Relaxed crystal structures

La2O2BrCl (P4mm), relaxed in r2SCAN:
{"group": "P4mm", "cell": {"a": 4.128, "c": 7.302}, "sites": [["La", "1a", 0, 0, 0], ["La", "1b", 0.5, 0.5, 0.3307], ["O", "2c", 0.5, 0, 0.1677], ["Br", "1a", 0, 0, 0.5415], ["Cl", "1b", 0.5, 0.5, 0.8174]]}

La2NBr2Cl (Ibam), relaxed in r2SCAN:
{"group": "Ibam", "cell": {"a": 14.506, "b": 6.957, "c": 6.23}, "sites": [["La", "8j", 0.0887, 0.1779, 0], ["N", "4a", 0, 0, 0.25], ["Cl", "4b", 0.5, 0, 0.25], ["Br", "8j", 0.1916, 0.7929, 0]]}

La2NBr3 (C2/c), relaxed in r2SCAN:
{"group": "C2/c", "cell": {"a": 9.512, "b": 14.33, "c": 6.335, "beta": 129.53}, "sites": [["La", "8f", 0.1686, 0.0892, 0.1584], ["N", "4e", 0, 0.0017, 0.25], ["Br", "4e", 0, 0.4781, 0.25], ["Br", "8f", 0.8168, 0.1986, 0.8122]]}

La2NIBr2 (Ima2), relaxed in r2SCAN:
{"group": "Ima2", "cell": {"a": 6.406, "b": 7.316, "c": 15.008}, "sites": [["La", "4b", 0.25, 0.1731, 0.0845], ["La", "4b", 0.25, 0.8362, 0.9146], ["N", "4a", 0, 0, 0.0013], ["Br", "4a", 0, 0, 0.4944], ["I", "4b", 0.25, 0.7914, 0.1942], ["Br", "4b", 0.25, 0.1913, 0.8109]]}

La2NBrCl2 (C2/c), relaxed in r2SCAN:
{"group": "C2/c", "cell": {"a": 9.224, "b": 13.777, "c": 6.224, "beta": 128.01}, "sites": [["La", "8f", 0.1691, 0.0941, 0.1491], ["N", "4e", 0, 0.0037, 0.25], ["Br", "4e", 0, 0.4627, 0.25], ["Cl", "8f", 0.8339, 0.2046, 0.8221]]}

La2NICl2 (Ima2), relaxed in r2SCAN:
{"group": "Ima2", "cell": {"a": 6.194, "b": 6.881, "c": 15.436}, "sites": [["La", "4b", 0.25, 0.1839, 0.0845], ["La", "4b", 0.25, 0.8286, 0.916], ["N", "4a", 0, 0, 0.0046], ["Cl", "4a", 0, 0, 0.4956], ["I", "4b", 0.25, 0.7707, 0.1956], ["Cl", "4b", 0.25, 0.196, 0.8279]]}

La2NBrCl2 (C2/m), relaxed in r2SCAN:
{"group": "I2/m", "cell": {"a": 6.97, "b": 6.207, "c": 14.144, "beta": 92.47}, "sites": [["La", "4i", 0.1846, 0, 0.0917], ["La", "4i", 0.8298, 0.5, 0.0907], ["N", "4g", 0, 0.2488, 0], ["Cl", "4h", 0.5, 0.2506, 0], ["Br", "4i", 0.8058, 0, 0.1944], ["Cl", "4i", 0.196, 0.5, 0.196]]}
